Relaxed structures from a DFT study of atomic Al adsorbed on Ru(0001)

They can include metastable forms and reference structures, such as a clean host or a free molecule. Learned potentials proposed many of the starting structures, and made any amorphous part.

A slab (AlRu64), relaxed in rev-vdW-DF2 with the first 32 atoms held:
65
Lattice="10.8425 0 0 -5.4212 9.3898 0 0 0 22.5" pbc="T T F"
Ru 0 1.565 6
Ru 2.711 1.565 6
Ru 5.421 1.565 6
Ru 8.132 1.565 6
Ru -1.355 3.912 6
Ru 1.355 3.912 6
Ru 4.066 3.912 6
Ru 6.777 3.912 6
Ru -2.711 6.26 6
Ru 0 6.26 6
Ru 2.711 6.26 6
Ru 5.421 6.26 6
Ru -4.066 8.607 6
Ru -1.355 8.607 6
Ru 1.355 8.607 6
Ru 4.066 8.607 6
Ru 1.355 0.783 8.138
Ru 4.066 0.783 8.138
Ru 6.777 0.783 8.138
Ru 9.487 0.783 8.138
Ru 0 3.13 8.138
Ru 2.711 3.13 8.138
Ru 5.421 3.13 8.138
Ru 8.132 3.13 8.138
Ru -1.355 5.477 8.138
Ru 1.355 5.477 8.138
Ru 4.066 5.477 8.138
Ru 6.777 5.477 8.138
Ru -2.711 7.825 8.138
Ru 0 7.825 8.138
Ru 2.711 7.825 8.138
Ru 5.421 7.825 8.138
Ru 0.006 1.56 10.271
Ru 2.716 1.561 10.27
Ru 5.428 1.561 10.268
Ru 8.139 1.557 10.282
Ru -1.356 3.905 10.261
Ru 1.361 3.909 10.268
Ru 4.072 3.91 10.269
Ru 6.787 3.904 10.26
Ru -2.706 6.257 10.28
Ru 0.006 6.264 10.261
Ru 2.718 6.257 10.271
Ru 5.425 6.262 10.259
Ru -4.065 8.603 10.259
Ru -1.343 8.602 10.26
Ru 1.366 8.606 10.282
Ru 4.067 8.607 10.283
Ru 1.357 0.779 12.333
Ru 4.069 0.782 12.332
Ru 6.773 0.784 12.335
Ru 9.497 0.786 12.336
Ru 0 3.131 12.332
Ru 2.711 3.13 12.328
Ru 5.423 3.127 12.332
Ru 8.135 3.119 12.336
Ru 1.354 5.477 12.332
Ru 4.07 5.478 12.333
Ru 0.012 7.827 12.336
Ru 2.713 7.815 12.335
Ru 5.417 7.827 12.337
Ru -1.276 5.432 12.354
Ru 6.699 5.43 12.356
Ru -2.708 7.916 12.356
Al -2.711 6.26 14.208

A slab (AlRu64), relaxed in rev-vdW-DF2 with the first 32 atoms held:
65
Lattice="10.8425 0 0 -5.4212 9.3898 0 0 0 22.5" pbc="T T F"
Ru 0 1.565 6
Ru 2.711 1.565 6
Ru 5.421 1.565 6
Ru 8.132 1.565 6
Ru -1.355 3.912 6
Ru 1.355 3.912 6
Ru 4.066 3.912 6
Ru 6.777 3.912 6
Ru -2.711 6.26 6
Ru 0 6.26 6
Ru 2.711 6.26 6
Ru 5.421 6.26 6
Ru -4.066 8.607 6
Ru -1.355 8.607 6
Ru 1.355 8.607 6
Ru 4.066 8.607 6
Ru 1.355 0.783 8.138
Ru 4.066 0.783 8.138
Ru 6.777 0.783 8.138
Ru 9.487 0.783 8.138
Ru 0 3.13 8.138
Ru 2.711 3.13 8.138
Ru 5.421 3.13 8.138
Ru 8.132 3.13 8.138
Ru -1.355 5.477 8.138
Ru 1.355 5.477 8.138
Ru 4.066 5.477 8.138
Ru 6.777 5.477 8.138
Ru -2.711 7.825 8.138
Ru 0 7.825 8.138
Ru 2.711 7.825 8.138
Ru 5.421 7.825 8.138
Ru 0.005 1.561 10.27
Ru 2.716 1.557 10.253
Ru 5.428 1.559 10.27
Ru 8.137 1.562 10.271
Ru -1.351 3.908 10.271
Ru 1.36 3.909 10.264
Ru 4.069 3.911 10.265
Ru 6.785 3.909 10.27
Ru -2.704 6.258 10.275
Ru 0.002 6.259 10.254
Ru 2.716 6.257 10.264
Ru 5.431 6.259 10.253
Ru -4.057 8.602 10.274
Ru -1.351 8.603 10.276
Ru 1.361 8.606 10.271
Ru 4.072 8.605 10.27
Ru 1.351 0.779 12.33
Ru 4.075 0.784 12.329
Ru 6.775 0.781 12.333
Ru 9.491 0.78 12.331
Ru -0.001 3.129 12.336
Ru 5.425 3.128 12.335
Ru 8.132 3.132 12.333
Ru -1.356 5.469 12.329
Ru 6.78 5.469 12.329
Ru -2.708 7.824 12.333
Ru 0.007 7.83 12.329
Ru 2.711 7.827 12.336
Ru 5.422 7.831 12.33
Ru 2.714 3.064 12.36
Ru 1.303 5.507 12.359
Ru 4.125 5.508 12.36
Al 2.717 4.692 14.252
